Relaxed crystal structures

Hf2MoO6 (P-1), relaxed in r2SCAN+U:
{"group": "P-1", "cell": {"a": 3.314, "b": 4.043, "c": 7.915, "alpha": 75.58, "beta": 78.78, "gamma": 89.8}, "sites": [["Hf", "2i", 0.3222, 0.328, 0.3442], ["Mo", "1a", 0, 0, 0], ["O", "2i", 0.1175, 0.7941, 0.7888], ["O", "2i", 0.266, 0.7556, 0.4641], ["O", "2i", 0.4236, 0.7302, 0.1182]]}

CrZr2O6 (P-1), relaxed in r2SCAN+U:
{"group": "P-1", "cell": {"a": 3.227, "b": 4.1, "c": 7.738, "alpha": 75.63, "beta": 78.52, "gamma": 89.46}, "sites": [["Zr", "2i", 0.3265, 0.3315, 0.3379], ["Cr", "1a", 0, 0, 0], ["O", "2i", 0.107, 0.8001, 0.8019], ["O", "2i", 0.266, 0.7564, 0.4644], ["O", "2i", 0.4263, 0.7392, 0.1097]]}

CrHf2O6 (P-1), relaxed in r2SCAN+U:
{"group": "P-1", "cell": {"a": 3.207, "b": 4.072, "c": 7.709, "alpha": 75.62, "beta": 78.58, "gamma": 89.48}, "sites": [["Hf", "2i", 0.3259, 0.3302, 0.3386], ["Cr", "1a", 0, 0, 0], ["O", "2i", 0.1081, 0.8002, 0.7998], ["O", "2i", 0.2666, 0.757, 0.4633], ["O", "2i", 0.4265, 0.7374, 0.1104]]}

Zr2SnO6 (C2/m), relaxed in r2SCAN+U:
{"group": "C2/m", "cell": {"a": 15.726, "b": 3.33, "c": 4.097, "beta": 104.4}, "sites": [["Zr", "4i", 0.3273, 0, 0.3279], ["Sn", "2a", 0, 0, 0], ["O", "4i", 0.1053, 0, 0.7916], ["O", "4i", 0.2663, 0, 0.7536], ["O", "4i", 0.4391, 0, 0.7265]]}

Hf2SnO6 (C2/m), relaxed in r2SCAN+U:
{"group": "C2/m", "cell": {"a": 15.674, "b": 3.311, "c": 4.066, "beta": 104.43}, "sites": [["Hf", "4i", 0.327, 0, 0.3267], ["Sn", "2a", 0, 0, 0], ["O", "4i", 0.1064, 0, 0.793], ["O", "4i", 0.2668, 0, 0.7542], ["O", "4i", 0.4388, 0, 0.7241]]}

Zr2SnO6 (C2/m), relaxed in PBE0:
{"group": "C2/m", "cell": {"a": 15.673, "b": 3.318, "c": 4.091, "beta": 104.45}, "sites": [["Zr", "4i", 0.3274, 0, 0.3275], ["Sn", "2a", 0, 0, 0], ["O", "4i", 0.1052, 0, 0.7911], ["O", "4i", 0.2659, 0, 0.7528], ["O", "4i", 0.4388, 0, 0.7275]]}

Ti2SnO6 (C2/m), relaxed in r2SCAN+U:
{"group": "C2/m", "cell": {"a": 15.153, "b": 3.15, "c": 3.956, "beta": 103.96}, "sites": [["Ti", "4i", 0.3246, 0, 0.3362], ["Sn", "2a", 0, 0, 0], ["O", "4i", 0.1119, 0, 0.789], ["O", "4i", 0.2675, 0, 0.7498], ["O", "4i", 0.4363, 0, 0.7113]]}
